Relaxed structures: P63mc AlN(0001)A on Imma Zn2SnO4(101) [spinel (111)]

8 cells of AlN(0001)A on 2 of Zn2SnO4(101), with [11-20] along [1-1-1]; the film is strained by +0.5% and −2.0% in the plane and +0.4% along its normal. The learned potential PET-MAD placed the film on the substrate, for up to three pairs of terminations. DFT then relaxed up to 6 Å on each side of the interface, with the rest of the substrate held and the rest of the film rigid, and the same atoms of each slab alone.

The interface (72 Al, 72 N, 80 O, 20 Sn and 40 Zn atoms), relaxed in r2SCAN+rVV10:
284
Lattice="-2.939 5.3651 0 -9.2958 -5.3651 0 0 0 60.48" pbc="T T F"
Zn -8.636 -0.339 7.082
Zn -8.955 -3.844 7.918
Zn -5.716 1.658 7.894
O -8.888 -1.935 8
O -10.181 0.592 7.975
O -7.394 0.719 7.965
O -4.175 0.649 8.103
O -1.223 0.619 8.14
O -5.74 3.475 8.086
O -5.854 -1.99 8.236
O -2.545 3.327 8.175
Zn -4.16 4.213 9.061
Sn -4.255 -1.083 9.176
Sn -2.668 1.545 9.18
Sn -10.418 -1.152 9.273
Sn -8.783 1.63 9.255
Zn -7.268 -1.124 9.422
O -8.858 -0.188 10.312
O -10.462 -2.86 10.422
O -7.276 -2.903 10.439
O -11.836 -0.321 10.432
O -2.789 -0.178 10.382
O -7.302 2.487 10.409
O -4.04 2.52 10.394
O -5.735 -0.325 10.451
Zn -5.608 1.558 11.029
Zn -8.883 -3.858 11.06
Zn -5.777 -1.985 11.713
Zn -2.704 3.379 11.675
Zn -8.966 -0.125 12.402
Zn -2.848 -0.125 12.402
O -8.915 -3.779 13.021
O -10.571 -1.108 13.01
O -7.317 -1.101 13.014
O -4.454 -1.108 13.01
O -5.736 1.586 13.021
O -8.874 1.756 13.01
O -2.757 1.756 13.01
O -4.139 4.264 13.014
Zn -10.49 -2.845 14.169
Sn -7.432 -2.845 14.169
Sn -11.96 -0.163 14.169
Sn -5.843 -0.163 14.169
Zn -7.312 2.52 14.169
Sn -4.253 2.52 14.169
O -8.928 -2.082 15.327
O -5.949 -1.912 15.316
O -10.485 0.775 15.323
O -7.231 0.782 15.327
O -4.368 0.775 15.323
O -1.114 0.782 15.327
O -5.75 3.283 15.327
O -2.77 3.453 15.316
Zn -8.837 -0.201 15.935
Zn -2.72 -0.201 15.935
Zn -9.027 -3.712 16.63
Zn -5.848 1.653 16.63
Zn -6.038 -1.859 17.325
Zn -2.86 3.506 17.325
O -10.508 -2.835 17.938
O -7.644 -2.842 17.933
O -8.927 -0.148 17.944
O -2.809 -0.148 17.944
O -12.065 0.022 17.933
O -5.947 0.022 17.933
O -7.329 2.53 17.938
O -4.466 2.523 17.933
Sn -9.033 -1.897 19.092
Zn -10.502 0.786 19.092
Sn -7.444 0.786 19.092
Zn -4.385 0.786 19.092
Sn -1.326 0.786 19.092
Sn -5.854 3.468 19.092
O -9.139 -3.646 20.24
O -7.558 -0.959 20.246
O -5.96 1.719 20.24
O -4.379 4.406 20.246
O -10.421 -0.952 20.25
O -4.304 -0.952 20.25
O -8.94 1.549 20.25
O -2.822 1.549 20.25
Zn -5.91 -1.935 20.859
Zn -2.731 3.43 20.859
Zn -9.039 -0.081 21.553
Zn -2.921 -0.081 21.553
Zn -9.229 -3.593 22.248
Zn -6.05 1.772 22.248
O -5.999 -1.882 22.867
O -9.137 -1.712 22.856
O -3.02 -1.712 22.856
O -10.52 0.796 22.861
O -7.656 0.789 22.856
O -4.402 0.796 22.861
O -1.538 0.789 22.856
O -2.821 3.483 22.867
Sn -10.634 -0.949 24.015
Zn -7.575 -0.949 24.015
Sn -4.516 -0.949 24.015
Sn -9.044 1.734 24.015
Sn -2.927 1.734 24.015
Zn -4.397 4.417 24.015
O -10.748 -2.693 25.169
O -7.494 -2.686 25.174
O -12.13 -0.185 25.174
O -6.013 -0.185 25.174
O -9.151 -0.015 25.163
O -3.033 -0.015 25.163
O -7.57 2.672 25.169
O -4.316 2.679 25.174
Zn -9.092 -3.667 25.786
Zn -5.935 1.697 25.772
Zn -6.118 -1.817 26.487
Zn -2.906 3.538 26.465
Zn -3.152 0.046 27.103
Zn -9.236 0.046 27.22
O -6.207 -3.418 27.749
O -10.856 -0.984 27.722
O -9.212 -3.62 27.773
O -7.585 -0.957 27.785
O -4.71 -0.928 27.831
O -6.026 1.775 27.776
O -3.008 1.901 27.795
O -4.441 4.463 27.861
Zn -10.682 -2.649 28.949
Sn -12.147 0.009 28.937
Sn -6.176 0.016 28.94
Sn -4.529 2.675 28.902
Sn -7.71 -2.709 28.968
Zn -7.616 2.626 28.958
Zn -3.008 -0.023 29.869
O -10.662 0.883 29.917
O -4.621 0.937 29.958
O -9.188 -1.945 30.076
O -6.179 -1.753 30.085
O -1.37 0.903 30.11
O -7.473 0.977 30.089
O -5.985 3.458 30.117
O -3.022 3.586 30.07
Al -9.145 -1.815 31.87
Zn -10.601 0.861 31.911
Al -7.579 0.855 31.883
Al -2.921 3.556 31.95
Al -6.122 -1.814 31.956
Al -1.378 0.886 31.97
Al -5.971 3.487 31.98
Zn -4.56 0.881 32.068
N -2.9 -0.083 32.422
N -10.688 -2.706 32.488
N -7.635 -2.651 32.514
N -9.023 -0.091 32.504
N -6.136 -0.086 32.533
N -7.53 2.638 32.496
N -4.43 2.729 32.55
N -2.899 5.279 32.531
Al -10.69 -2.706 34.402
Al -7.643 -2.717 34.381
Al -12.153 -0.04 34.396
Al -9.101 -0.041 34.373
Al -6.07 -0.044 34.4
Al -2.982 -0.038 34.359
Al -7.532 2.639 34.408
Al -4.448 2.658 34.415
N -9.163 -1.816 35.014
N -6.106 -1.82 35.018
N -10.625 0.867 35.002
N -7.578 0.871 35.02
N -4.51 0.86 34.988
N -1.457 0.87 34.99
N -5.991 3.554 34.996
N -2.915 3.55 35.025
Al -9.153 -1.819 36.895
Al -6.098 -1.822 36.899
Al -10.62 0.863 36.889
Al -7.568 0.862 36.9
Al -4.505 0.859 36.888
Al -1.448 0.863 36.889
Al -5.979 3.547 36.893
Al -2.913 3.546 36.904
N -10.688 -2.723 37.507
N -7.63 -2.723 37.507
N -12.158 -0.041 37.507
N -9.099 -0.041 37.507
N -6.04 -0.041 37.507
N -2.982 -0.041 37.507
N -7.51 2.642 37.507
N -4.451 2.642 37.507
Al -10.695 -2.72 39.403
Al -7.637 -2.72 39.403
Al -12.165 -0.037 39.403
Al -9.106 -0.037 39.403
Al -6.048 -0.037 39.403
Al -2.989 -0.037 39.403
Al -7.517 2.646 39.403
Al -4.458 2.646 39.403
N -9.161 -1.816 40.004
N -6.102 -1.816 40.004
N -10.63 0.866 40.004
N -7.572 0.866 40.004
N -4.513 0.866 40.004
N -1.454 0.866 40.004
N -5.983 3.549 40.004
N -2.924 3.549 40.004
Al -9.154 -1.82 41.899
Al -6.095 -1.82 41.899
Al -10.623 0.863 41.899
Al -7.565 0.863 41.899
Al -4.506 0.863 41.899
Al -1.447 0.863 41.899
Al -5.976 3.545 41.899
Al -2.917 3.545 41.899
N -10.688 -2.723 42.5
N -7.63 -2.723 42.5
N -12.158 -0.041 42.5
N -9.099 -0.041 42.5
N -6.04 -0.041 42.5
N -2.982 -0.041 42.5
N -7.51 2.642 42.5
N -4.451 2.642 42.5
Al -10.695 -2.72 44.396
Al -7.637 -2.72 44.396
Al -12.165 -0.037 44.396
Al -9.106 -0.037 44.396
Al -6.048 -0.037 44.396
Al -2.989 -0.037 44.396
Al -7.517 2.646 44.396
Al -4.458 2.646 44.396
N -9.161 -1.816 44.997
N -6.102 -1.816 44.997
N -10.63 0.866 44.997
N -7.572 0.866 44.997
N -4.513 0.866 44.997
N -1.454 0.866 44.997
N -5.983 3.549 44.997
N -2.924 3.549 44.997
Al -9.154 -1.82 46.892
Al -6.095 -1.82 46.892
Al -10.623 0.863 46.892
Al -7.565 0.863 46.892
Al -4.506 0.863 46.892
Al -1.447 0.863 46.892
Al -5.976 3.545 46.892
Al -2.917 3.545 46.892
N -10.688 -2.723 47.493
N -7.63 -2.723 47.493
N -12.158 -0.041 47.493
N -9.099 -0.041 47.493
N -6.04 -0.041 47.493
N -2.982 -0.041 47.493
N -7.51 2.642 47.493
N -4.451 2.642 47.493
Al -10.684 -2.714 49.387
Al -7.654 -2.708 49.386
Al -12.164 -0.04 49.368
Al -9.106 -0.05 49.387
Al -6.047 -0.04 49.368
Al -2.989 -0.05 49.387
Al -7.506 2.651 49.387
Al -4.475 2.657 49.386
N -6.105 -1.83 49.934
N -10.623 0.875 49.933
N -7.577 0.87 49.935
N -4.506 0.875 49.933
N -1.46 0.87 49.935
N -2.927 3.535 49.934
N -9.167 -1.814 50.136
N -5.988 3.551 50.136
Al -6.089 -1.728 51.797
Al -10.699 0.818 51.796
Al -7.467 0.807 51.796
Al -4.582 0.818 51.796
Al -1.349 0.807 51.796
Al -2.911 3.637 51.797
Al -9.162 -1.813 52.158
Al -5.984 3.553 52.158
N -12.141 -0.048 52.326
N -6.024 -0.048 52.326
N -7.542 -2.771 52.558
N -9.089 0.094 52.562
N -2.972 0.094 52.562
N -7.622 2.574 52.569
N -4.363 2.594 52.558
N -1.505 2.574 52.569
Al -9.068 1.756 53.411
Al -2.951 1.756 53.411

The strained slab of P63mc AlN(0001)A alone (72 Al and 72 N atoms), relaxed in r2SCAN+rVV10:
144
Lattice="-2.939 5.3651 0 -9.2958 -5.3651 0 0 0 34.56" pbc="T T F"
Al -9.123 -1.798 6.71
Al -6.143 -1.793 6.718
Al -7.57 0.826 6.709
Al -1.453 0.826 6.709
Al -5.945 3.568 6.711
Al -2.965 3.573 6.718
N -10.696 -2.718 6.941
N -7.517 2.647 6.941
N -7.632 -2.7 6.966
N -12.179 -0.05 6.966
N -6.062 -0.05 6.966
N -9.087 -0.047 6.962
N -2.969 -0.047 6.962
N -4.453 2.665 6.966
Al -7.641 -2.762 8.816
Al -12.13 -0.012 8.816
Al -9.148 -0.012 8.816
Al -6.012 -0.012 8.816
Al -3.03 -0.012 8.816
Al -4.463 2.603 8.816
Al -10.699 -2.717 8.931
Al -7.52 2.648 8.931
N -9.164 -1.814 9.444
N -6.107 -1.813 9.447
N -7.575 0.868 9.444
N -1.458 0.869 9.444
N -5.986 3.552 9.444
N -2.929 3.552 9.447
N -10.634 0.869 9.501
N -4.517 0.869 9.501
Al -9.153 -1.816 11.346
Al -6.102 -1.816 11.347
Al -7.568 0.859 11.346
Al -1.45 0.859 11.346
Al -5.974 3.549 11.346
Al -2.924 3.549 11.347
Al -10.626 0.864 11.361
Al -4.509 0.864 11.361
N -10.691 -2.722 11.957
N -7.632 -2.722 11.957
N -12.16 -0.039 11.957
N -9.102 -0.039 11.957
N -6.043 -0.039 11.957
N -2.984 -0.039 11.957
N -7.513 2.644 11.957
N -4.454 2.644 11.957
Al -10.698 -2.718 13.854
Al -7.639 -2.718 13.854
Al -12.168 -0.035 13.854
Al -9.109 -0.035 13.854
Al -6.05 -0.035 13.854
Al -2.991 -0.035 13.854
Al -7.52 2.647 13.854
Al -4.461 2.647 13.854
N -9.164 -1.815 14.455
N -6.105 -1.815 14.455
N -10.633 0.868 14.455
N -7.574 0.868 14.455
N -4.516 0.868 14.455
N -1.457 0.868 14.455
N -5.985 3.55 14.455
N -2.926 3.55 14.455
Al -9.156 -1.818 16.349
Al -6.098 -1.818 16.349
Al -10.626 0.864 16.349
Al -7.567 0.864 16.349
Al -4.509 0.864 16.349
Al -1.45 0.864 16.349
Al -5.978 3.547 16.349
Al -2.919 3.547 16.349
N -10.691 -2.722 16.951
N -7.632 -2.722 16.951
N -12.16 -0.039 16.951
N -9.102 -0.039 16.951
N -6.043 -0.039 16.951
N -2.984 -0.039 16.951
N -7.513 2.644 16.951
N -4.454 2.644 16.951
Al -10.698 -2.718 18.846
Al -7.639 -2.718 18.846
Al -12.168 -0.035 18.846
Al -9.109 -0.035 18.846
Al -6.05 -0.035 18.846
Al -2.991 -0.035 18.846
Al -7.52 2.647 18.846
Al -4.461 2.647 18.846
N -9.164 -1.815 19.448
N -6.105 -1.815 19.448
N -10.633 0.868 19.448
N -7.574 0.868 19.448
N -4.516 0.868 19.448
N -1.457 0.868 19.448
N -5.985 3.55 19.448
N -2.926 3.55 19.448
Al -9.156 -1.818 21.342
Al -6.098 -1.818 21.342
Al -10.626 0.864 21.342
Al -7.567 0.864 21.342
Al -4.509 0.864 21.342
Al -1.45 0.864 21.342
Al -5.978 3.547 21.342
Al -2.919 3.547 21.342
N -10.691 -2.722 21.943
N -7.632 -2.722 21.943
N -12.16 -0.039 21.943
N -9.102 -0.039 21.943
N -6.043 -0.039 21.943
N -2.984 -0.039 21.943
N -7.513 2.644 21.943
N -4.454 2.644 21.943
Al -10.687 -2.712 23.838
Al -7.656 -2.706 23.837
Al -12.167 -0.038 23.818
Al -9.109 -0.048 23.838
Al -6.05 -0.038 23.818
Al -2.992 -0.048 23.838
Al -7.508 2.653 23.838
Al -4.478 2.659 23.837
N -6.108 -1.829 24.385
N -10.626 0.877 24.383
N -7.58 0.872 24.386
N -4.509 0.877 24.383
N -1.462 0.872 24.386
N -2.929 3.537 24.385
N -9.169 -1.812 24.587
N -5.991 3.553 24.587
Al -6.092 -1.726 26.248
Al -10.702 0.819 26.247
Al -7.469 0.809 26.247
Al -4.584 0.819 26.247
Al -1.352 0.809 26.247
Al -2.913 3.639 26.248
Al -9.165 -1.811 26.609
Al -5.986 3.554 26.609
N -12.143 -0.047 26.776
N -6.026 -0.047 26.776
N -7.544 -2.769 27.008
N -9.092 0.096 27.012
N -2.975 0.095 27.012
N -7.625 2.576 27.02
N -4.366 2.596 27.008
N -1.507 2.576 27.02
Al -9.071 1.758 27.862
Al -2.953 1.758 27.862
